Relaxed surfaces of MoMn2F7 (C2221)

Miller indices refer to the conventional cell with roughly a = 22.0 Å, b = 5.0 Å, c = 5.0 Å. A slab's termination, or an adsorbate's site, needn't be the most stable one. Unless it was free, the lattice is the bulk crystal's, which may come from another functional.

A (100) slab (14 F, 4 Mn and 2 Mo atoms), relaxed in r2SCAN+U with the first 8 atoms held:
20
Lattice="4.9058 0 0 0 4.9678 0 0 0 24.0184" pbc="T T F"
F 1.226 1.684 10.365
F 3.679 3.283 10.365
Mo 2.453 2.484 11.813
F 3.716 0.894 11.932
F 1.19 4.074 11.932
Mn 0 0 13.312
F 1.383 1.662 13.439
F 3.523 3.306 13.439
F 1.212 1.571 7.444
F 3.694 3.397 7.444
Mn 2.453 0 7.762
Mo 0 2.484 8.908
F 3.737 0.842 8.974
F 1.169 4.126 8.974
F 3.849 0.928 14.992
F 1.056 4.04 14.992
Mn 2.453 2.484 15.213
Mn 0 0 16.482
F 1.331 1.425 16.659
F 3.575 3.543 16.659

A (110) slab (42 F, 12 Mn and 6 Mo atoms), relaxed in r2SCAN+U:
60
Lattice="4.9058 0 0 0 11.2996 0 0 0 28.8126" pbc="T T F"
F 0.745 5.572 7.325
F 3.546 0.322 7.752
F 0.895 2.278 7.962
Mn 4.799 7.171 8.067
F 3.59 8.686 8.146
Mn 0.175 4.033 8.573
F 1.095 10.4 8.734
Mo 4.851 0.826 9.104
F 3.796 5.692 9.141
F 1.396 7.531 9.441
F 3.81 2.654 9.597
Mo 2.475 9.337 9.801
F 1.433 4.395 10.182
F 3.722 10.847 10.33
F 1.264 1.391 10.63
Mn 2.506 6.096 10.756
F 3.64 7.943 10.922
Mn 2.499 2.81 11.295
F 1.326 9.542 11.452
F 3.542 4.703 11.896
F 1.082 6.584 12.195
F 3.677 1.706 12.522
Mn 0.041 8.465 12.611
F 1.119 3.355 12.934
F 3.765 9.981 13.2
Mn 0.046 5.178 13.396
F 1.271 0.368 13.61
F 3.878 6.956 13.823
Mo 0.044 1.95 14.084
F 1.425 8.681 14.253
F 3.878 3.711 14.558
Mo 2.497 10.441 14.727
F 1.425 5.435 14.988
F 3.724 0.725 15.2
Mn 2.499 7.214 15.415
F 1.312 2.41 15.611
F 3.572 9.037 15.877
Mn 2.493 3.926 16.201
F 1.224 10.686 16.289
F 3.535 5.807 16.616
F 1.089 7.689 16.915
F 3.778 2.849 17.359
Mn 0.046 9.582 17.516
F 1.186 4.449 17.889
Mn 0.053 6.296 18.056
F 3.717 11.001 18.182
F 1.269 1.546 18.481
F 3.886 7.997 18.629
Mo 0.022 3.055 19.011
F 1.357 9.738 19.214
F 3.848 4.862 19.371
Mo 2.397 0.267 19.708
F 1.343 6.7 19.671
F 3.547 1.993 20.078
Mn 2.628 8.359 20.238
F 1.136 3.707 20.666
Mn 2.346 5.221 20.745
F 3.347 10.115 20.85
F 1.093 0.771 21.059
F 3.198 6.82 21.486

A (111) slab (42 F, 12 Mn and 6 Mo atoms), relaxed in r2SCAN+U with the first 22 atoms held:
60
Lattice="6.9818 0 0 -1.7674 11.1605 0 0 0 25.7864" pbc="T T F"
F 3.203 10.2 11.067
F 0.053 7.045 11.222
F 4.919 2.128 11.608
F 0.156 10.116 11.601
Mo -0.044 1.976 11.806
F 1.975 2.06 12.04
Mn 3.447 3.457 12.04
F 4.814 5.166 12.195
Mn -0.044 5.255 12.325
F 2.08 5.13 12.42
Mn 3.447 6.724 12.557
F 4.783 8.425 12.641
Mn -0.044 8.522 12.842
F 6.645 0.322 12.996
F 2.111 8.368 13.004
Mo 3.447 10.003 13.076
F -0.211 3.373 13.382
F 3.784 0.224 13.61
F -0.141 6.617 13.926
F 3.658 3.246 14.185
F -0.244 9.655 14.515
F 3.588 6.5 14.67
F 3.254 4.166 7.329
F 2.413 0.544 7.807
F 3.556 7.734 7.946
F 1.126 2.803 8.353
Mo 3.135 2.477 8.516
F 5.204 2.564 8.47
F 1.134 5.804 8.637
Mn 3.299 5.822 8.626
Mn -0.382 4.038 8.714
F 5.514 5.815 8.774
Mn -0.057 7.355 9.223
F 1.356 9.044 9.18
F -1.263 9.106 9.317
Mn 3.509 8.922 9.565
Mo 0.145 10.726 9.67
F 3.367 4.041 9.878
F 3.251 1.043 10.01
F 0.338 0.799 10.12
F 3.3 7.052 10.451
F 0.064 3.816 10.724
F 3.642 9.559 14.998
F 1.422 1.629 15.097
Mo 3.458 1.471 15.319
F 5.507 1.576 15.524
Mn -0.012 2.957 15.505
F 1.452 4.561 15.67
Mn 0.38 6.247 15.936
F 5.825 4.646 15.956
Mn 3.655 4.81 15.959
F 1.55 8.018 16.068
F -1.12 7.505 16.452
Mn 3.732 8.172 16.521
F 1.252 11.006 16.523
Mo -0.061 9.349 16.624
F 3.371 2.908 16.761
F 4.976 9.759 17.177
F 3.349 6.324 17.27
F 0.405 8.866 18.436

A (011) slab (84 F, 24 Mn and 12 Mo atoms), relaxed in r2SCAN+U with the first 66 atoms held:
120
Lattice="6.9818 0 0 0 22.0464 0 0 0 27.338" pbc="T T F"
Mo 0 12.472 11.051
Mn 3.491 13.971 11.051
Mn 0 15.791 11.051
Mn 3.491 17.279 11.051
Mn 0 19.099 11.051
Mo 3.491 20.598 11.051
F 1.336 14.098 11.235
F 1.367 17.387 11.165
F 1.523 1.568 11.321
F 1.472 20.479 11.27
F 1.627 4.659 11.428
F 1.431 11.023 11.362
F 1.557 7.949 11.458
F 3.588 15.683 12.42
F 3.658 18.972 12.39
F 3.784 0 12.485
F 3.691 12.591 12.526
F 3.878 3.075 12.613
F 3.742 9.456 12.578
F 3.847 6.364 12.683
Mo 5.214 1.448 12.796
Mn 1.724 2.948 12.796
Mn 5.214 4.768 12.796
Mn 1.724 6.255 12.796
Mn 5.214 8.075 12.796
Mo 1.724 9.575 12.796
F 6.582 6.364 12.91
F 6.551 3.075 12.98
F 6.687 9.456 13.015
F 6.645 0 13.107
F 6.738 12.591 13.067
F 6.841 15.683 13.173
F 6.771 18.972 13.203
F 1.89 7.949 14.135
F 1.82 4.659 14.165
F 2.016 11.023 14.231
F 1.924 1.568 14.271
F 1.975 20.479 14.323
F 2.111 14.098 14.358
F 2.08 17.387 14.428
Mo 3.447 12.472 14.542
Mn 6.938 13.971 14.542
Mn 3.447 15.791 14.542
Mn 6.938 17.279 14.542
Mn 3.447 19.099 14.542
Mo 6.938 20.598 14.542
F 4.783 14.098 14.725
F 4.814 17.387 14.655
F 4.97 1.568 14.812
F 4.919 20.479 14.76
F 5.074 4.659 14.918
F 5.004 7.949 14.948
F 4.878 11.023 14.852
F 0.053 15.683 15.91
F 0.123 18.972 15.88
F 0.249 0 15.976
F 0.156 12.591 16.017
F 0.343 3.075 16.103
F 0.207 9.456 16.068
F 0.312 6.364 16.173
Mo 1.68 1.448 16.287
Mn 5.171 2.948 16.287
Mn 1.68 4.768 16.287
Mn 5.171 6.255 16.287
Mn 1.68 8.075 16.287
Mo 5.171 9.575 16.287
F 2.363 1.742 7.36
F 5.296 4.354 8.091
F 5.608 7.829 8.062
F 6.889 1.016 8.7
Mn 5.627 2.637 9.117
F 0.77 3.403 9.063
Mn 5.694 6.02 9.145
F 0.866 6.3 9.127
F 0.662 9.361 9.115
F 0.18 12.365 9.092
Mo 1.828 1.561 9.218
F 3.58 9.383 9.312
Mo 5.627 9.414 9.325
F 3.485 6.382 9.356
Mn 2.108 7.981 9.409
Mn 2.309 4.699 9.465
F 3.449 2.951 9.574
F 3.12 21.989 9.575
F 3.3 18.948 9.835
F 3.338 15.551 9.862
F 5.51 4.736 10.748
F 5.592 7.916 10.66
F 5.583 10.962 10.698
F 5.442 1.532 10.808
F 5.663 14.137 10.8
F 5.709 17.368 10.806
F 5.533 20.427 10.787
F 2.999 3.114 16.537
F 2.952 6.345 16.532
F 3.22 12.555 16.53
F 3.129 9.403 16.551
F 3.151 15.759 16.589
F 3.079 21.986 16.64
F 3.07 18.939 16.678
F 5.323 4.528 17.476
F 5.361 7.925 17.503
F 5.542 10.966 17.763
F 5.213 13.974 17.764
Mn 6.353 15.722 17.873
Mn 6.553 19.005 17.929
F 5.176 17.405 17.982
Mo 3.034 20.437 18.013
F 5.081 20.406 18.026
Mo 6.834 12.584 18.12
F 1.5 1.342 18.246
Mn 3.034 13.66 18.221
Mn 2.967 17.043 18.193
F 0.813 17.323 18.211
F 1.018 20.384 18.223
F 0.909 14.426 18.275
F 1.772 12.039 18.638
F 3.366 15.377 19.247
F 3.054 18.852 19.276
F 6.298 12.766 19.978
